Relaxed structures from a DFT study of a free-standing 1.15 nm thick (111) film of Al (Fm-3m); 5 atomic layers, with 7.3 H atoms/nm² adsorbed in an ordered layer on the top face

They can include metastable forms, forms that only their symmetry keeps from distorting, and reference structures, such as a clean host or a free molecule. Many lattices were held, and may come from another functional.

A film (10 Al and 1 H atoms), relaxed in PBEsol:
11
Lattice="4.2303 2.4424 0 -1.4101 2.4424 0 0 0 24.2" pbc="T T F"
Al 1.414 0.817 7.33
Al 2.826 3.259 7.336
Al 1.423 2.448 9.685
Al -1.388 2.452 9.678
Al -0.01 1.623 11.992
Al 2.844 1.644 12.022
Al 1.411 0.815 14.268
Al 2.809 3.25 14.487
H 0.11 3.318 16.067
Al 4.175 2.41 16.882
Al 1.363 2.414 17.255

A film (10 Al and 1 H atoms), relaxed in PBEsol:
11
Lattice="4.2303 2.4424 0 -1.4101 2.4424 0 0 0 24.2" pbc="T T F"
Al 1.407 0.813 7.41
Al 2.822 3.255 7.395
Al -1.395 2.449 9.726
Al 1.426 2.455 9.765
Al -0.004 1.626 12.03
Al 2.844 1.648 12.073
Al 0.001 3.254 14.325
Al 2.852 3.275 14.425
Al 1.4 2.431 16.616
Al -1.391 2.451 16.82
H 4.192 2.422 18.438

A film (10 Al and 1 H atoms), relaxed in PBEsol:
11
Lattice="4.2303 2.4424 0 -1.4101 2.4424 0 0 0 24.2" pbc="T T F"
Al -0.03 3.239 7.342
Al 2.782 3.234 7.313
Al 1.393 2.432 9.695
Al 2.793 4.868 9.679
Al -0.034 1.608 12.019
Al 1.397 4.063 12.034
Al -0.008 3.252 14.34
Al 2.786 3.236 14.423
Al 1.332 2.397 16.693
Al 2.818 4.883 16.695
H 1.394 4.061 17.665

A film (10 Al and 1 H atoms), relaxed in r2SCAN:
11
Lattice="4.2303 2.4424 0 -1.4101 2.4424 0 0 0 24.2" pbc="T T F"
Al -0.016 3.247 7.386
Al 2.791 3.239 7.365
Al 1.387 2.428 9.726
Al 2.786 4.864 9.709
Al -0.036 1.607 12.027
Al 1.389 4.058 12.038
Al -0.01 3.25 14.329
Al 2.792 3.24 14.403
Al -1.409 2.442 16.658
Al 1.329 2.395 16.652
H 1.392 4.06 17.605

A film (10 Al and 1 H atoms), relaxed in PBEsol:
11
Lattice="4.2303 2.4424 0 -1.4101 2.4424 0 0 0 24.2" pbc="T T F"
Al 1.414 0.821 7.307
Al 2.823 3.263 7.344
Al 0.015 0.022 9.698
Al 1.409 2.454 9.656
Al 2.812 1.649 11.977
Al 0.022 1.662 12.032
Al 2.829 3.278 14.269
Al 1.433 0.848 14.407
Al 4.145 2.458 16.664
Al 1.375 2.46 16.764
H 1.165 0.854 17.78
